Relaxed structures: P6/mmm YSi2(10-10) on P-4m2 AlInAs2(112) [zincblende (110)]

6 cells of YSi2(10-10) on 2 of AlInAs2(112), with [1-210] along [11-1]; the film is strained by +2.2% and −1.8% in the plane and −0.7% along its normal. The learned potential PET-MAD placed the film on the substrate, for up to three pairs of terminations. DFT then relaxed up to 6 Å on each side of the interface, with the rest of the substrate held and the rest of the film rigid, and the same atoms of each slab alone.

The interface (22 Al, 44 As, 22 In, 48 Si and 24 Y atoms), relaxed in r2SCAN+rVV10:
160
Lattice="0 8.3105 0 -11.7091 0 0 0 0 50.4" pbc="T T F"
As -7.4 1.824 7.383
As -1.545 1.824 7.383
As -7.604 6.201 7.557
As -1.749 6.201 7.557
In -6.275 4.046 8.145
In -0.42 4.046 8.145
Al -6.288 8.14 8.189
Al -0.433 8.14 8.189
In -8.762 1.926 9.661
In -2.907 1.926 9.661
Al -8.781 6.101 9.714
Al -2.927 6.101 9.714
As -10.25 8.08 9.708
As -4.395 8.08 9.708
As -10.227 4.103 9.901
As -4.373 4.103 9.901
As -7.334 6.022 11.748
As -1.48 6.022 11.748
As -7.359 2.053 11.917
As -1.504 2.053 11.917
Al -5.867 4.028 11.878
Al -0.013 4.028 11.878
In -5.879 8.201 11.884
In -0.025 8.201 11.884
As -10.245 3.958 13.843
As -4.391 3.958 13.843
Al -8.782 1.97 13.932
Al -2.927 1.97 13.932
In -8.782 6.125 13.932
In -2.927 6.125 13.932
As -10.245 8.292 14.021
As -4.391 8.292 14.021
As -7.318 1.895 15.92
As -1.464 1.895 15.92
In -5.855 4.063 16.009
In 0 4.063 16.009
Al -5.855 8.218 16.009
Al 0 8.218 16.009
As -7.318 6.23 16.099
As -1.464 6.23 16.099
As -10.245 8.144 17.998
As -4.391 8.144 17.998
In -8.782 2.001 18.087
In -2.927 2.001 18.087
Al -8.782 6.156 18.087
Al -2.927 6.156 18.087
As -10.245 4.168 18.176
As -4.391 4.168 18.176
As -7.318 6.081 20.076
As -1.464 6.081 20.076
Al -5.855 4.093 20.165
Al 0 4.093 20.165
In -5.855 8.249 20.165
In 0 8.249 20.165
As -7.318 2.106 20.254
As -1.464 2.106 20.254
Al -8.782 2.031 22.242
Al -2.927 2.031 22.242
As -10.245 4.019 22.153
As -4.391 4.019 22.153
In -8.782 6.187 22.242
In -2.927 6.187 22.242
As -10.245 0.043 22.331
As -4.391 0.043 22.331
As -1.458 1.943 24.247
Al -5.908 0.009 24.278
As -7.389 1.98 24.282
In -5.839 4.084 24.338
In -0.006 4.113 24.283
Al -11.69 8.291 24.335
As -7.283 6.28 24.395
As -1.431 6.298 24.386
As -4.401 8.157 26.196
Al -2.934 6.213 26.331
Al -8.787 6.307 26.34
As -4.277 4.144 26.439
As -10.289 4.352 26.447
As -10.237 8.284 26.36
In -2.844 1.925 26.476
In -8.835 2.187 26.498
Al -0.281 4.401 28.258
As -7.268 6.157 28.341
In -5.673 0.022 28.442
Al -5.673 4.309 28.445
As -7.103 2.227 28.506
As -1.89 6.265 28.489
In -11.396 7.628 28.614
As -1.605 2.434 28.762
Si -10.545 5.364 29.941
Si -8.237 1.04 30.349
Si -0.093 1.313 30.261
Si -4.207 0.961 30.414
Si -4.258 5.077 30.358
Si -8.247 5.182 30.352
Y -2.405 7.13 31.364
Y -2.403 3.002 31.507
Y -6.238 3.063 31.512
Y -6.245 7.188 31.536
Y -10.023 7.487 31.642
Y -10.024 3.038 31.687
Si -0.264 5.228 31.896
Si -0.452 0.978 32.59
Si -4.3 5.041 32.641
Si -4.318 0.872 32.69
Si -8.022 1.066 32.65
Si -8.138 5.223 32.693
Si -4.324 2.965 33.749
Si -0.418 3.132 33.728
Si -0.425 7.04 33.687
Si -4.279 7.097 33.737
Si -8.148 3.108 33.783
Si -8.148 7.289 33.783
Y -2.344 0.843 34.947
Y -10.171 0.919 34.941
Y -10.155 5.09 34.923
Y -6.243 5.095 34.943
Y -6.226 0.912 34.976
Y -2.378 5.017 34.954
Si -8.191 2.948 36.056
Si -4.288 2.948 36.056
Si -0.385 2.948 36.056
Si -8.191 7.103 36.056
Si -4.288 7.103 36.056
Si -0.385 7.103 36.056
Si -8.191 0.87 37.203
Si -4.288 0.87 37.203
Si -0.385 0.87 37.203
Si -8.191 5.025 37.203
Si -4.288 5.025 37.203
Si -0.385 5.025 37.203
Y -10.144 2.946 38.325
Y -6.241 2.946 38.325
Y -2.338 2.946 38.325
Y -10.144 7.102 38.325
Y -6.241 7.102 38.325
Y -2.338 7.102 38.325
Si -8.19 0.866 39.525
Si -4.287 0.866 39.525
Si -0.384 0.866 39.525
Si -8.19 5.021 39.525
Si -4.287 5.021 39.525
Si -0.384 5.021 39.525
Si -8.191 2.945 40.699
Si -4.288 2.945 40.699
Si -0.385 2.945 40.699
Si -8.191 7.1 40.699
Si -4.288 7.1 40.699
Si -0.385 7.1 40.699
Y -10.143 0.87 41.907
Y -6.24 0.87 41.907
Y -2.337 0.87 41.907
Y -10.143 5.025 41.907
Y -6.24 5.025 41.907
Y -2.337 5.025 41.907
Si -8.192 2.946 42.98
Si -4.289 2.946 42.98
Si -0.386 2.946 42.98
Si -8.192 7.101 42.98
Si -4.289 7.101 42.98
Si -0.386 7.101 42.98

The strained slab of P6/mmm YSi2(10-10) alone (48 Si and 24 Y atoms), relaxed in r2SCAN+rVV10:
72
Lattice="0 8.3105 0 -11.7091 0 0 0 0 25.92" pbc="T T F"
Si -8.182 0.965 6.69
Si -4.279 0.965 6.69
Si -0.376 0.965 6.69
Si -8.182 5.12 6.69
Si -4.279 5.121 6.69
Si -0.376 5.121 6.69
Y -10.133 3.043 7.784
Y -6.23 3.043 7.784
Y -2.327 3.043 7.784
Y -10.133 7.198 7.784
Y -6.23 7.198 7.784
Y -2.327 7.198 7.784
Si -8.182 0.965 8.961
Si -4.279 0.965 8.961
Si -0.376 0.965 8.961
Si -8.182 5.12 8.961
Si -4.279 5.12 8.961
Si -0.376 5.12 8.961
Si -8.181 3.042 10.093
Si -4.278 3.042 10.093
Si -0.375 3.042 10.093
Si -8.181 7.198 10.093
Si -4.278 7.198 10.093
Si -0.375 7.198 10.093
Y -10.133 0.965 11.287
Y -6.23 0.965 11.287
Y -2.327 0.965 11.287
Y -10.133 5.12 11.287
Y -6.23 5.12 11.287
Y -2.327 5.12 11.287
Si -8.181 3.043 12.389
Si -4.278 3.043 12.389
Si -0.375 3.043 12.389
Si -8.181 7.198 12.389
Si -4.278 7.198 12.389
Si -0.375 7.198 12.389
Si -8.181 0.965 13.535
Si -4.279 0.965 13.535
Si -0.375 0.965 13.535
Si -8.181 5.12 13.535
Si -4.279 5.12 13.535
Si -0.375 5.12 13.535
Y -10.134 3.042 14.657
Y -6.231 3.042 14.657
Y -2.328 3.042 14.657
Y -10.134 7.197 14.657
Y -6.231 7.197 14.657
Y -2.328 7.197 14.657
Si -8.18 0.961 15.857
Si -4.277 0.961 15.857
Si -0.374 0.961 15.857
Si -8.18 5.117 15.857
Si -4.277 5.117 15.857
Si -0.374 5.117 15.857
Si -8.181 3.04 17.031
Si -4.278 3.04 17.031
Si -0.375 3.04 17.031
Si -8.181 7.196 17.031
Si -4.278 7.196 17.031
Si -0.375 7.196 17.031
Y -10.133 0.965 18.239
Y -6.23 0.965 18.239
Y -2.327 0.965 18.239
Y -10.133 5.121 18.239
Y -6.23 5.121 18.239
Y -2.327 5.121 18.239
Si -8.182 3.041 19.312
Si -4.279 3.041 19.312
Si -0.376 3.041 19.312
Si -8.182 7.196 19.312
Si -4.279 7.196 19.312
Si -0.376 7.196 19.312
